Relaxed structures from a DFT study of interstitial H next to interstitial O in Si (Fd-3m)

They can include metastable forms, forms that only their symmetry keeps from distorting, and reference structures, such as a clean host or a free molecule. Many lattices were held, and may come from another functional. Learned potentials proposed many of the starting structures, and made any amorphous part.

A supercell with the defect (1 H, 1 O and 64 Si atoms, charge -1), relaxed in r2SCAN:
66
Lattice="10.8884 0 0 0 0 10.8885 0 -10.8885 0" pbc="T T T"
H 3.459 -10.256 0.623
Si 0.662 -10.207 0.686
Si 3.386 -7.485 0.698
Si 8.839 -7.491 0.673
Si 0.672 -4.755 0.682
Si 6.124 -4.771 0.679
Si 3.345 -2.068 0.738
Si 8.839 -2.044 0.672
Si 6.141 -10.125 0.812
Si 10.194 -8.848 2.044
Si 2.038 -6.109 2.044
Si 7.48 -6.134 2.041
Si 4.761 -3.407 2.036
Si 10.209 -3.386 2.043
Si 7.495 -0.68 2.05
Si 4.754 -8.793 2.111
Si 2.027 -0.671 2.054
Si 3.397 -10.21 3.421
Si 8.839 -10.213 3.414
Si 0.681 -7.491 3.404
Si 6.116 -7.456 3.448
Si 3.4 -4.755 3.41
Si 8.853 -4.775 3.387
Si 0.676 -2.018 3.405
Si 6.124 -2.048 3.402
Si 7.496 -3.417 4.747
Si 10.225 -0.668 4.746
Si 2.04 -8.85 4.779
Si 7.473 -8.85 4.775
Si 4.754 -6.11 4.777
Si 10.209 -6.131 4.765
Si 2.039 -3.385 4.76
Si 4.768 -0.683 4.768
Si 0.669 -10.214 6.132
Si 6.131 -10.234 6.139
Si 3.412 -7.493 6.134
Si 8.846 -7.504 6.128
Si 0.699 -4.774 6.12
Si 6.138 -4.79 6.113
Si 8.912 -2.069 6.062
Si 3.412 -2.046 6.134
Si 7.582 -0.719 7.39
Si 4.75 -8.868 7.498
Si 10.198 -8.852 7.5
Si 7.482 -6.151 7.492
Si 2.044 -6.134 7.492
Si 4.78 -3.45 7.451
Si 10.227 -3.416 7.477
Si 2.035 -0.68 7.476
Si 6.285 -2.159 8.683
Si 8.832 -10.234 8.843
Si 3.268 -10.121 8.829
Si 3.407 -4.773 8.85
Si 8.858 -4.786 8.835
Si 0.683 -2.047 8.849
Si 0.635 -7.455 8.854
Si 6.112 -7.508 8.862
O 5.456 -1.051 9.493
Si 7.475 -8.868 10.225
Si 1.971 -8.789 10.217
Si 4.756 -6.134 10.218
Si 10.193 -6.109 10.216
Si 2.048 -3.408 10.211
Si 7.519 -3.445 10.194
Si 10.205 -0.682 10.205
Si 4.405 -0.293 10.561

A supercell with the defect (1 H, 1 O and 64 Si atoms, charge -1), relaxed in HSE06:
66
Lattice="10.8884 0 0 0 0 10.8885 0 -10.8885 0" pbc="T T T"
H 3.449 -10.243 0.634
Si 0.663 -10.206 0.686
Si 3.386 -7.485 0.696
Si 8.839 -7.489 0.673
Si 0.672 -4.755 0.681
Si 6.124 -4.771 0.678
Si 3.339 -2.064 0.743
Si 8.839 -2.046 0.671
Si 6.141 -10.123 0.81
Si 10.194 -8.846 2.043
Si 2.038 -6.108 2.042
Si 7.479 -6.133 2.042
Si 4.76 -3.405 2.036
Si 10.209 -3.386 2.042
Si 7.495 -0.679 2.047
Si 4.751 -8.794 2.107
Si 2.023 -0.669 2.058
Si 3.397 -10.209 3.42
Si 8.84 -10.213 3.413
Si 0.682 -7.491 3.403
Si 6.115 -7.458 3.446
Si 3.401 -4.755 3.409
Si 8.853 -4.775 3.387
Si 0.674 -2.018 3.407
Si 6.125 -2.047 3.401
Si 7.496 -3.416 4.746
Si 10.224 -0.668 4.747
Si 2.041 -8.848 4.778
Si 7.473 -8.85 4.773
Si 4.755 -6.11 4.775
Si 10.21 -6.13 4.764
Si 2.039 -3.385 4.759
Si 4.768 -0.682 4.767
Si 0.669 -10.213 6.131
Si 6.13 -10.232 6.138
Si 3.411 -7.491 6.133
Si 8.847 -7.505 6.126
Si 0.699 -4.774 6.12
Si 6.139 -4.79 6.111
Si 8.908 -2.068 6.064
Si 3.411 -2.047 6.132
Si 4.78 -3.45 7.449
Si 7.577 -0.718 7.394
Si 4.75 -8.866 7.495
Si 10.199 -8.852 7.499
Si 7.483 -6.151 7.489
Si 2.044 -6.134 7.492
Si 10.227 -3.415 7.476
Si 2.035 -0.679 7.475
Si 6.284 -2.161 8.688
Si 8.833 -10.233 8.842
Si 3.274 -10.123 8.83
Si 3.407 -4.772 8.849
Si 8.861 -4.79 8.832
Si 0.683 -2.046 8.848
Si 0.638 -7.459 8.855
Si 6.113 -7.507 8.861
O 5.455 -1.078 9.523
Si 7.478 -8.866 10.224
Si 1.977 -8.794 10.218
Si 4.757 -6.133 10.217
Si 10.196 -6.111 10.215
Si 7.524 -3.45 10.191
Si 2.048 -3.406 10.211
Si 10.206 -0.682 10.204
Si 4.404 -0.292 10.567

A supercell with the defect (1 H, 1 O and 64 Si atoms, charge -1), relaxed in PBEsol:
66
Lattice="10.8884 0 0 0 0 10.8885 0 -10.8885 0" pbc="T T T"
Si 0.66 -10.209 0.683
H 3.426 -10.227 0.655
Si 3.384 -7.492 0.7
Si 8.838 -7.498 0.669
Si 0.669 -4.754 0.686
Si 6.125 -4.779 0.682
Si 3.36 -2.078 0.723
Si 8.839 -2.047 0.673
Si 6.142 -10.125 0.827
Si 10.192 -8.851 2.044
Si 2.037 -6.111 2.044
Si 7.482 -6.142 2.041
Si 4.765 -3.413 2.037
Si 10.211 -3.383 2.047
Si 2.047 -0.665 2.033
Si 4.748 -8.791 2.119
Si 7.498 -0.687 2.054
Si 3.398 -10.215 3.423
Si 8.835 -10.212 3.415
Si 0.681 -7.494 3.404
Si 3.395 -4.753 3.411
Si 8.854 -4.78 3.385
Si 6.124 -2.052 3.405
Si 0.687 -2.005 3.392
Si 6.114 -7.452 3.455
Si 7.496 -3.424 4.746
Si 10.231 -0.663 4.737
Si 2.04 -8.854 4.779
Si 7.469 -8.851 4.778
Si 4.751 -6.103 4.784
Si 10.209 -6.133 4.766
Si 2.034 -3.381 4.757
Si 4.769 -0.686 4.77
Si 8.925 -2.08 6.046
Si 0.667 -10.214 6.135
Si 6.134 -10.24 6.142
Si 3.415 -7.5 6.134
Si 8.846 -7.507 6.128
Si 0.702 -4.778 6.119
Si 6.138 -4.786 6.124
Si 3.41 -2.05 6.133
Si 7.598 -0.727 7.374
Si 4.75 -8.876 7.5
Si 10.195 -8.853 7.503
Si 7.48 -6.156 7.494
Si 2.046 -6.142 7.489
Si 4.775 -3.444 7.463
Si 10.228 -3.42 7.476
Si 2.031 -0.687 7.472
Si 6.29 -2.144 8.68
Si 8.83 -10.24 8.84
Si 3.255 -10.122 8.827
Si 8.85 -4.782 8.833
Si 0.681 -2.05 8.849
Si 0.628 -7.451 8.855
Si 6.108 -7.513 8.865
Si 3.404 -4.781 8.85
O 5.5 -0.966 9.468
Si 7.472 -8.876 10.225
Si 1.964 -8.787 10.221
Si 4.754 -6.139 10.222
Si 10.186 -6.103 10.218
Si 2.047 -3.414 10.208
Si 7.51 -3.441 10.197
Si 10.203 -0.684 10.203
Si 4.406 -0.282 10.563

A supercell with the defect (1 H, 1 O and 64 Si atoms, charge -1), relaxed in RPBE:
66
Lattice="10.8884 0 0 0 0 10.8885 0 -10.8885 0" pbc="T T T"
H 3.432 -10.239 0.649
Si 0.66 -10.207 0.685
Si 3.384 -7.486 0.7
Si 8.837 -7.495 0.67
Si 0.67 -4.755 0.683
Si 6.125 -4.776 0.68
Si 3.352 -2.074 0.731
Si 8.839 -2.047 0.673
Si 6.142 -10.124 0.823
Si 10.192 -8.849 2.044
Si 2.036 -6.108 2.045
Si 7.481 -6.138 2.041
Si 4.763 -3.411 2.037
Si 10.211 -3.385 2.045
Si 2.039 -0.666 2.043
Si 4.749 -8.791 2.117
Si 7.496 -0.685 2.052
Si 3.397 -10.211 3.425
Si 8.837 -10.213 3.415
Si 0.681 -7.493 3.404
Si 3.398 -4.754 3.411
Si 8.854 -4.778 3.385
Si 0.685 -2.011 3.396
Si 6.124 -2.05 3.404
Si 6.116 -7.454 3.451
Si 7.496 -3.422 4.745
Si 10.231 -0.666 4.739
Si 2.039 -8.851 4.782
Si 7.471 -8.851 4.776
Si 4.752 -6.108 4.78
Si 10.209 -6.133 4.766
Si 2.037 -3.383 4.759
Si 4.768 -0.685 4.77
Si 8.922 -2.077 6.049
Si 0.667 -10.214 6.134
Si 6.133 -10.237 6.141
Si 3.414 -7.496 6.135
Si 8.847 -7.506 6.128
Si 0.701 -4.777 6.119
Si 6.139 -4.789 6.117
Si 3.412 -2.049 6.134
Si 7.595 -0.724 7.377
Si 4.75 -8.873 7.499
Si 10.196 -8.853 7.503
Si 7.48 -6.155 7.492
Si 2.045 -6.138 7.491
Si 4.777 -3.45 7.456
Si 10.228 -3.419 7.476
Si 2.031 -0.684 7.475
Si 6.293 -2.155 8.677
Si 8.831 -10.238 8.841
Si 3.258 -10.119 8.827
Si 3.405 -4.778 8.85
Si 8.853 -4.785 8.832
Si 0.681 -2.049 8.849
Si 0.631 -7.452 8.854
Si 6.11 -7.511 8.864
O 5.487 -0.991 9.47
Si 7.474 -8.874 10.225
Si 1.966 -8.786 10.221
Si 4.755 -6.137 10.22
Si 10.189 -6.106 10.217
Si 2.047 -3.412 10.209
Si 7.515 -3.446 10.196
Si 10.204 -0.683 10.205
Si 4.398 -0.281 10.568
